Relaxed structures: F-43m BeTe(110) on Pm-3m SrZrO3(110)

1 cell of BeTe(110) on 1 of SrZrO3(110), with [1-10] along [001]; the film is strained by +3.7% and +3.7% in the plane and −1.4% along its normal. The learned potential PET-MAD placed the film on the substrate, for up to three pairs of terminations. DFT then relaxed up to 6 Å on each side of the interface, with the rest of the substrate held and the rest of the film rigid, and the same atoms of each slab alone.

The interface (10 Be, 21 O, 7 Sr, 10 Te and 7 Zr atoms), relaxed in r2SCAN+rVV10:
55
Lattice="4.1398 0 0 0 5.8546 0 0 0 51.84" pbc="T T F"
O 2.075 4.827 6.596
O 0.002 2.68 7.304
Sr 0.002 0.119 7.452
Zr 2.072 3.133 7.507
O 2.071 1.164 8.666
O 2.069 4.005 9.267
Zr 2.07 0.033 10.344
O 0.001 5.761 10.385
Sr 0 3.079 10.55
O 2.07 1.464 11.861
O 2.07 4.391 11.861
Sr 0 0 13.324
O 0 2.927 13.324
Zr 2.07 2.927 13.324
O 2.07 1.464 14.788
O 2.07 4.391 14.788
O 0 0 16.251
Zr 2.07 0 16.251
Sr 0 2.927 16.251
O 2.07 1.464 17.715
O 2.07 4.391 17.715
Sr 0 0 19.179
O 0 2.927 19.179
Zr 2.07 2.927 19.179
O 2.07 1.464 20.642
O 2.07 4.391 20.642
Sr 4.132 3.031 22.026
Zr 2.075 5.844 22.115
O 0.004 5.852 22.09
O 2.042 4.082 23.29
O 2.107 1.036 23.91
O 4.137 2.938 24.592
Sr 0.036 5.588 24.835
Zr 2.075 2.858 24.939
O 2.221 4.532 26.123
Te 0.947 1.357 27.476
Be 2.231 5.202 27.454
Be 0.859 2.669 29.503
Te 2.899 4.099 29.508
Te 0.819 1.181 31.444
Be 2.889 5.618 31.437
Be 0.826 2.678 33.401
Te 2.897 4.12 33.4
Te 0.827 1.193 35.368
Be 2.896 5.605 35.369
Be 0.826 2.678 37.337
Te 2.897 4.12 37.337
Te 0.827 1.193 39.305
Be 2.896 5.605 39.306
Be 0.828 2.686 41.257
Te 2.9 4.129 41.267
Te 0.83 1.179 43.229
Be 2.899 5.602 43.275
Be 0.829 3.09 44.673
Te 2.901 4.188 45.276

The strained slab of F-43m BeTe(110) alone (10 Be and 10 Te atoms), relaxed in r2SCAN+rVV10:
20
Lattice="4.1398 0 0 0 5.8546 0 0 0 32" pbc="T T F"
Te 0.856 1.256 7.077
Be 2.924 0.157 7.68
Be 0.855 2.669 9.078
Te 2.926 4.101 9.124
Te 0.856 1.195 11.085
Be 2.925 5.608 11.095
Be 0.852 2.671 13.048
Te 2.923 4.114 13.047
Te 0.854 1.187 15.015
Be 2.922 5.599 15.016
Be 0.852 2.671 16.984
Te 2.923 4.114 16.983
Te 0.854 1.187 18.952
Be 2.922 5.599 18.953
Be 0.854 2.68 20.904
Te 2.926 4.122 20.914
Te 0.856 1.173 22.876
Be 2.925 5.596 22.921
Be 0.855 3.083 24.319
Te 2.927 4.182 24.922
